Relaxed crystal structures

MnAuF3 (I4/mmm), relaxed in r2SCAN+U:
{"group": "I4/mmm", "cell": {"a": 3.803, "c": 22.972}, "sites": [["Mn", "4e", 0, 0, 0.1734], ["Au", "4c", 0, 0.5, 0], ["F", "4e", 0, 0, 0.0888], ["F", "8g", 0, 0.5, 0.1869]]}

MnAuF3 (Pmma), relaxed in r2SCAN+U:
{"group": "Pmma", "cell": {"a": 7.458, "b": 3.285, "c": 6.693}, "sites": [["Mn", "2a", 0, 0, 0], ["Au", "2d", 0, 0.5, 0.5], ["F", "2e", 0.25, 0, 0.104], ["F", "4j", 0.9424, 0.5, 0.2034]]}

MnAuF3 (P4mm), relaxed in r2SCAN+U:
{"group": "P4mm", "cell": {"a": 3.871, "c": 81.145}, "sites": [["Mn", "1a", 0, 0, 0.001], ["Mn", "1a", 0, 0, 0.0486], ["Mn", "1a", 0, 0, 0.0962], ["Mn", "1a", 0, 0, 0.1438], ["Mn", "1a", 0, 0, 0.1914], ["Mn", "1a", 0, 0, 0.239], ["Mn", "1a", 0, 0, 0.2866], ["Mn", "1a", 0, 0, 0.3342], ["Mn", "1a", 0, 0, 0.3818], ["Mn", "1a", 0, 0, 0.4294], ["Mn", "1a", 0, 0, 0.477], ["Mn", "1a", 0, 0, 0.5246], ["Mn", "1a", 0, 0, 0.5722], ["Mn", "1a", 0, 0, 0.6198], ["Mn", "1a", 0, 0, 0.6673], ["Mn", "1a", 0, 0, 0.715], ["F", "2c", 0.5, 0, -0.0031], ["F", "2c", 0.5, 0, 0.0483], ["F", "2c", 0.5, 0, 0.0961], ["F", "2c", 0.5, 0, 0.1438], ["F", "2c", 0.5, 0, 0.1914], ["F", "2c", 0.5, 0, 0.239], ["F", "2c", 0.5, 0, 0.2866], ["F", "2c", 0.5, 0, 0.3342], ["F", "2c", 0.5, 0, 0.3818], ["F", "2c", 0.5, 0, 0.4294], ["F", "2c", 0.5, 0, 0.477], ["F", "2c", 0.5, 0, 0.5246], ["F", "2c", 0.5, 0, 0.5722], ["F", "2c", 0.5, 0, 0.6198], ["F", "2c", 0.5, 0, 0.6674], ["F", "2c", 0.5, 0, 0.7151], ["F", "1a", 0, 0, 0.0257], ["F", "1a", 0, 0, 0.0711], ["F", "1a", 0, 0, 0.1212], ["F", "1a", 0, 0, 0.1664], ["F", "1a", 0, 0, 0.2164], ["F", "1a", 0, 0, 0.2616], ["F", "1a", 0, 0, 0.3116], ["F", "1a", 0, 0, 0.3568], ["F", "1a", 0, 0, 0.4068], ["F", "1a", 0, 0, 0.452], ["F", "1a", 0, 0, 0.502], ["F", "1a", 0, 0, 0.5472], ["F", "1a", 0, 0, 0.5971], ["F", "1a", 0, 0, 0.6424], ["F", "1a", 0, 0, 0.6924], ["F", "1a", 0, 0, 0.7375], ["Au", "1a", 0, 0, 0.766], ["Au", "1b", 0.5, 0.5, 0.7659], ["Au", "2c", 0.5, 0, 0.7934], ["Au", "1a", 0, 0, 0.8213], ["Au", "1b", 0.5, 0.5, 0.8218], ["Au", "2c", 0.5, 0, 0.8497], ["Au", "1a", 0, 0, 0.8778], ["Au", "1b", 0.5, 0.5, 0.8779], ["Au", "2c", 0.5, 0, 0.906], ["Au", "1a", 0, 0, 0.9341], ["Au", "1b", 0.5, 0.5, 0.934], ["Au", "2c", 0.5, 0, 0.9618]]}

MnAuF3 (P1), relaxed in r2SCAN+U:
{"group": "P1", "cell": {"a": 5.127, "b": 5.112, "c": 45.678, "alpha": 86.42, "beta": 92.75, "gamma": 120.57}, "sites": [["Mn", "1a", 0, 0, 0.0207], ["Mn", "1a", 0.6688, 0.3301, 0.0227], ["Mn", "1a", 0.3345, 0.6418, 0.0757], ["Mn", "1a", 0.6715, 0.2927, 0.1247], ["Mn", "1a", 0.0033, -0.0549, 0.1739], ["Mn", "1a", 0.3339, 0.5995, 0.2233], ["Mn", "1a", 0.6644, 0.2532, 0.2727], ["Mn", "1a", -0.0037, -0.091, 0.322], ["Mn", "1a", 0.3273, 0.5637, 0.3714], ["Mn", "1a", 0.6596, 0.2198, 0.4208], ["Mn", "1a", -0.0093, -0.1253, 0.4702], ["Mn", "1a", 0.3232, 0.5308, 0.5195], ["Mn", "1a", 0.6543, 0.1856, 0.5689], ["Mn", "1a", -0.0132, -0.1588, 0.6183], ["Mn", "1a", 0.3145, 0.4934, 0.6672], ["F", "1a", 0.9828, 0.6759, 0.9951], ["F", "1a", 0.3357, 0.3307, -0.005], ["F", "1a", 0.678, 0.0292, -0.0048], ["F", "1a", 0.0313, 0.3312, 0.0482], ["F", "1a", 0.6634, 0.6575, 0.0469], ["F", "1a", 0.3229, 0.9575, 0.0476], ["F", "1a", 0.6174, 0.9635, 0.0989], ["F", "1a", 0.9765, 0.5688, 0.1005], ["F", "1a", 0.3835, 0.3432, 0.0995], ["F", "1a", 0.7389, 0.6388, 0.1498], ["F", "1a", 0.3639, 0.0197, 0.1481], ["F", "1a", 0.9619, 0.2369, 0.1494], ["F", "1a", 0.2659, 0.2491, 0.1977], ["F", "1a", 0.6436, 0.8672, 0.1996], ["F", "1a", 0.0492, 0.6545, 0.1982], ["F", "1a", 0.4018, -0.0512, 0.2488], ["F", "1a", 0.0229, 0.3309, 0.2467], ["F", "1a", 0.6181, 0.5438, 0.248], ["F", "1a", 0.927, 0.5579, 0.2963], ["F", "1a", 0.306, 0.1771, 0.2983], ["F", "1a", 0.7119, -0.037, 0.297], ["F", "1a", 0.0649, 0.2593, 0.3476], ["F", "1a", 0.6857, 0.6406, 0.3455], ["F", "1a", 0.2805, 0.8541, 0.3467], ["F", "1a", 0.5899, 0.8686, 0.395], ["F", "1a", 0.9694, 0.488, 0.3971], ["F", "1a", 0.3752, 0.2735, 0.3959], ["F", "1a", 0.7284, 0.5704, 0.4464], ["F", "1a", 0.3492, -0.0486, 0.4443], ["F", "1a", 0.9439, 0.1651, 0.4454], ["F", "1a", 0.2534, 0.1797, 0.4937], ["F", "1a", 0.633, 0.7991, 0.4958], ["F", "1a", 0.0388, 0.5846, 0.4946], ["F", "1a", 0.3919, -0.1187, 0.5451], ["F", "1a", 0.0127, 0.2624, 0.543], ["F", "1a", 0.6074, 0.4758, 0.5442], ["F", "1a", 0.9175, 0.4913, 0.5924], ["F", "1a", 0.297, 0.1104, 0.5946], ["F", "1a", 0.7026, -0.1047, 0.5933], ["F", "1a", 0.0493, 0.1947, 0.6432], ["F", "1a", 0.674, 0.5712, 0.6416], ["F", "1a", 0.2749, 0.7889, 0.6428], ["F", "1a", 0.6007, 0.7918, 0.691], ["F", "1a", 0.9942, 0.4641, 0.694], ["F", "1a", 0.3343, 0.1953, 0.692], ["Au", "1a", 0.6195, -0.1854, 0.7393], ["Au", "1a", -0.0495, 0.4814, 0.7395], ["Au", "1a", 0.2844, 0.1433, 0.7397], ["Au", "1a", -0.0347, -0.2192, 0.7896], ["Au", "1a", 0.2993, 0.4486, 0.79], ["Au", "1a", 0.6336, 0.1154, 0.7898], ["Au", "1a", 0.308, -0.245, 0.8411], ["Au", "1a", -0.0256, 0.0869, 0.8411], ["Au", "1a", 0.6424, 0.4213, 0.8412], ["Au", "1a", 0.6482, -0.2722, 0.8923], ["Au", "1a", -0.018, 0.3949, 0.8924], ["Au", "1a", 0.3148, 0.0619, 0.8923], ["Au", "1a", -0.0099, -0.2968, 0.943], ["Au", "1a", 0.3223, 0.3713, 0.943], ["Au", "1a", 0.6535, 0.0345, 0.9429]]}

MnAuF3 (P1), relaxed in r2SCAN+U:
{"group": "P1", "cell": {"a": 5.52, "b": 5.092, "c": 39.958, "alpha": 88.9, "beta": 92.45, "gamma": 90.02}, "sites": [["Mn", "1a", 0, 0, 0.013], ["Mn", "1a", 0.4989, 0.4797, 0.0103], ["Mn", "1a", -0.0399, -0.0129, 0.1042], ["Mn", "1a", 0.4595, 0.4844, 0.1033], ["Mn", "1a", -0.0777, -0.0273, 0.1943], ["Mn", "1a", 0.422, 0.4733, 0.194], ["Mn", "1a", -0.11, -0.0404, 0.2853], ["Mn", "1a", 0.3899, 0.4596, 0.2851], ["Mn", "1a", -0.1424, -0.0539, 0.3762], ["Mn", "1a", 0.3576, 0.4462, 0.3762], ["Mn", "1a", -0.1748, -0.0673, 0.4672], ["Mn", "1a", 0.3252, 0.4327, 0.4673], ["Mn", "1a", -0.207, -0.0806, 0.5582], ["Mn", "1a", 0.2932, 0.4186, 0.5583], ["Mn", "1a", -0.2507, -0.0976, 0.6481], ["Mn", "1a", 0.2498, 0.4074, 0.6485], ["F", "1a", 0.2129, 0.291, -0.0051], ["F", "1a", 0.6971, 0.1991, -0.0048], ["F", "1a", 0.7852, 0.6855, 0.012], ["F", "1a", 0.2997, 0.7813, 0.0118], ["F", "1a", -0.0208, 0.1181, 0.0598], ["F", "1a", 0.4793, 0.3696, 0.0584], ["F", "1a", 0.6871, 0.7998, 0.0914], ["F", "1a", 0.1869, 0.6756, 0.0909], ["F", "1a", 0.2362, 0.1695, 0.1158], ["F", "1a", 0.734, 0.2988, 0.1154], ["F", "1a", -0.0618, 0.8569, 0.1489], ["F", "1a", 0.4369, 0.5993, 0.1486], ["F", "1a", 0.1446, 0.2896, 0.1835], ["F", "1a", 0.6457, 0.1591, 0.1835], ["F", "1a", 0.6989, 0.6563, 0.2049], ["F", "1a", 0.199, 0.7866, 0.2052], ["F", "1a", -0.0939, 0.0829, 0.2398], ["F", "1a", 0.4062, 0.3507, 0.2396], ["F", "1a", 0.613, 0.7762, 0.2745], ["F", "1a", 0.1131, 0.6461, 0.2745], ["F", "1a", 0.167, 0.143, 0.296], ["F", "1a", 0.6666, 0.2731, 0.2959], ["F", "1a", -0.1262, 0.8366, 0.3307], ["F", "1a", 0.3738, 0.5687, 0.3307], ["F", "1a", 0.0806, 0.2627, 0.3655], ["F", "1a", 0.5809, 0.1326, 0.3655], ["F", "1a", 0.6345, 0.6296, 0.387], ["F", "1a", 0.1343, 0.7597, 0.387], ["F", "1a", -0.1586, 0.0556, 0.4218], ["F", "1a", 0.3414, 0.3236, 0.4217], ["F", "1a", 0.5482, 0.7493, 0.4565], ["F", "1a", 0.0485, 0.6192, 0.4565], ["F", "1a", 0.1021, 0.116, 0.478], ["F", "1a", 0.602, 0.2461, 0.478], ["F", "1a", -0.191, 0.8096, 0.5127], ["F", "1a", 0.309, 0.5416, 0.5128], ["F", "1a", 0.0161, 0.236, 0.5475], ["F", "1a", 0.5161, 0.1051, 0.5474], ["F", "1a", 0.5707, 0.6019, 0.5689], ["F", "1a", 0.0701, 0.7331, 0.5689], ["F", "1a", -0.2225, 0.0363, 0.6036], ["F", "1a", 0.2785, 0.289, 0.6038], ["F", "1a", 0.4715, 0.7252, 0.6357], ["F", "1a", -0.0265, 0.5893, 0.6359], ["F", "1a", 0.0226, 0.0877, 0.6621], ["F", "1a", 0.5234, 0.2173, 0.6624], ["F", "1a", -0.2771, 0.764, 0.6914], ["F", "1a", 0.2244, 0.5226, 0.6925], ["Au", "1a", -0.1058, 0.7723, 0.745], ["Au", "1a", 0.393, 0.7818, 0.7439], ["Au", "1a", 0.1363, 0.2674, 0.7433], ["Au", "1a", 0.637, 0.2777, 0.7434], ["Au", "1a", -0.0942, 0.0993, 0.8043], ["Au", "1a", 0.405, 0.0969, 0.8043], ["Au", "1a", 0.153, 0.5983, 0.8047], ["Au", "1a", 0.6529, 0.596, 0.8051], ["Au", "1a", -0.0792, 0.4235, 0.8657], ["Au", "1a", 0.4202, 0.4239, 0.8654], ["Au", "1a", 0.1715, 0.9237, 0.8656], ["Au", "1a", 0.6715, 0.9249, 0.8653], ["Au", "1a", -0.0594, 0.7459, 0.9281], ["Au", "1a", 0.4404, 0.7431, 0.9279], ["Au", "1a", 0.1897, 0.2433, 0.9272], ["Au", "1a", 0.6897, 0.245, 0.9271]]}

MnAuF3 (P1), relaxed in r2SCAN+U:
{"group": "P1", "cell": {"a": 5.015, "b": 5.05, "c": 49.004, "alpha": 87.47, "beta": 91.02, "gamma": 120.91}, "sites": [["Mn", "1a", 0, 0, 0.0315], ["Mn", "1a", 0.3158, 0.6559, 0.0772], ["Mn", "1a", 0.6306, 0.3114, 0.1237], ["Mn", "1a", -0.0534, -0.0329, 0.1702], ["Mn", "1a", 0.2642, 0.6245, 0.2166], ["Mn", "1a", 0.5808, 0.2811, 0.2631], ["Mn", "1a", -0.1019, -0.0613, 0.3095], ["Mn", "1a", 0.2147, 0.5954, 0.356], ["Mn", "1a", 0.532, 0.2529, 0.4024], ["Mn", "1a", -0.1515, -0.0904, 0.4489], ["Mn", "1a", 0.1655, 0.5668, 0.4953], ["Mn", "1a", 0.4817, 0.2232, 0.5418], ["Mn", "1a", -0.2015, -0.1213, 0.5882], ["Mn", "1a", 0.1082, 0.5301, 0.6341], ["Mn", "1a", 0.4312, 0.1679, 0.6761], ["F", "1a", 0.3089, 0.2351, 0.0069], ["F", "1a", 0.0505, 0.3625, 0.0535], ["F", "1a", 0.7123, 0.9628, 0.0063], ["F", "1a", 0.292, 0.9642, 0.0538], ["F", "1a", 0.5814, 0.9582, 0.0994], ["F", "1a", 0.9522, 0.5881, 0.1013], ["F", "1a", 0.6845, 0.7152, 0.0542], ["F", "1a", 0.6797, 0.6616, 0.1479], ["F", "1a", 0.3422, 0.3489, 0.1001], ["F", "1a", 0.9175, 0.2689, 0.1467], ["F", "1a", 0.2142, 0.2735, 0.1922], ["F", "1a", 0.5839, 0.9037, 0.1943], ["F", "1a", 0.3095, 1.032, 0.1457], ["F", "1a", 0.3135, -0.0249, 0.2409], ["F", "1a", -0.0235, 0.6655, 0.1934], ["F", "1a", 0.5519, 0.5826, 0.2396], ["F", "1a", 0.8483, 0.5876, 0.2851], ["F", "1a", 0.2179, 0.2179, 0.2873], ["F", "1a", 0.9439, 0.345, 0.2387], ["F", "1a", -0.0525, 0.2894, 0.3338], ["F", "1a", 0.6104, 0.9797, 0.2863], ["F", "1a", 0.1859, 0.8969, 0.3326], ["F", "1a", 0.4822, 0.9019, 0.378], ["F", "1a", 0.8518, 0.5322, 0.3802], ["F", "1a", 0.578, 0.6592, 0.3316], ["F", "1a", 0.5812, 0.6036, 0.4267], ["F", "1a", 0.2442, 0.2941, 0.3792], ["F", "1a", 0.8197, 0.2111, 0.4255], ["F", "1a", 0.1162, 0.2162, 0.4709], ["F", "1a", 0.4856, 0.8463, 0.4731], ["F", "1a", 0.2119, 0.9734, 0.4245], ["F", "1a", 0.214, -0.0827, 0.5196], ["F", "1a", -0.1221, 0.6084, 0.4721], ["F", "1a", 0.453, 0.5243, 0.5184], ["F", "1a", 0.7518, 0.5313, 0.5636], ["F", "1a", 0.1191, 0.1614, 0.5662], ["F", "1a", 0.8453, 0.2869, 0.5173], ["F", "1a", -0.1709, 0.2299, 0.612], ["F", "1a", 0.5103, 0.9216, 0.5648], ["F", "1a", 0.0914, 0.8427, 0.6116], ["F", "1a", 0.4152, 0.8234, 0.656], ["F", "1a", 0.811, 0.5361, 0.6622], ["F", "1a", 0.477, 0.5922, 0.6097], ["F", "1a", 0.3723, 0.085, 0.7154], ["F", "1a", 1.1042, 0.2219, 0.6575], ["Au", "1a", 0.409, 0.0946, 0.7617], ["Au", "1a", 0.074, 0.426, 0.7625], ["Au", "1a", 0.7398, 0.7596, 0.7625], ["Au", "1a", 0.7233, 0.0601, 0.8112], ["Au", "1a", 0.0609, 0.7278, 0.8111], ["Au", "1a", 0.3929, 0.3901, 0.8113], ["Au", "1a", 0.037, 0.0189, 0.8601], ["Au", "1a", 0.3716, 0.6855, 0.86], ["Au", "1a", 0.7084, 0.3569, 0.8602], ["Au", "1a", 0.3542, -0.0162, 0.9088], ["Au", "1a", 0.0197, 0.3139, 0.909], ["Au", "1a", 0.6838, 0.6486, 0.9092], ["Au", "1a", 0.6708, -0.0488, 0.9579], ["Au", "1a", 0.0067, 0.6189, 0.9573], ["Au", "1a", 0.34, 0.285, 0.958]]}

MnAuF3 (P21/c), relaxed in r2SCAN+U:
{"group": "P2_1/c", "cell": {"a": 39.324, "b": 4.939, "c": 5.556, "beta": 91.81}, "sites": [["Mn", "4e", 0.036, 0.0039, 0.3486], ["Mn", "4e", 0.1281, 0.0032, 0.4543], ["Mn", "4e", 0.2196, 0.5008, 0.017], ["Mn", "4e", 0.3105, 0.5091, 0.0847], ["Au", "4e", 0.3892, 0.17, 0.2536], ["Au", "4e", 0.419, 0.674, 0.4052], ["Au", "4e", 0.4509, 0.1707, 0.5406], ["Au", "4e", 0.4846, 0.673, 0.6836], ["F", "4e", 0.0173, 0.1818, 0.6501], ["F", "4e", 0.0442, 0.6892, 0.5555], ["F", "4e", 0.0833, 0.1416, 0.4241], ["F", "4e", 0.1161, 0.7123, 0.2647], ["F", "4e", 0.1408, 0.2081, 0.1415], ["F", "4e", 0.1741, 0.6325, 0.9836], ["F", "4e", 0.2091, 0.2071, 0.8303], ["F", "4e", 0.2312, 0.7069, 0.7032], ["F", "4e", 0.2661, 0.1339, 0.5495], ["F", "4e", 0.2977, 0.6949, 0.405], ["F", "4e", 0.3254, 0.203, 0.2615], ["F", "4e", 0.3547, 0.6301, 0.1048]]}
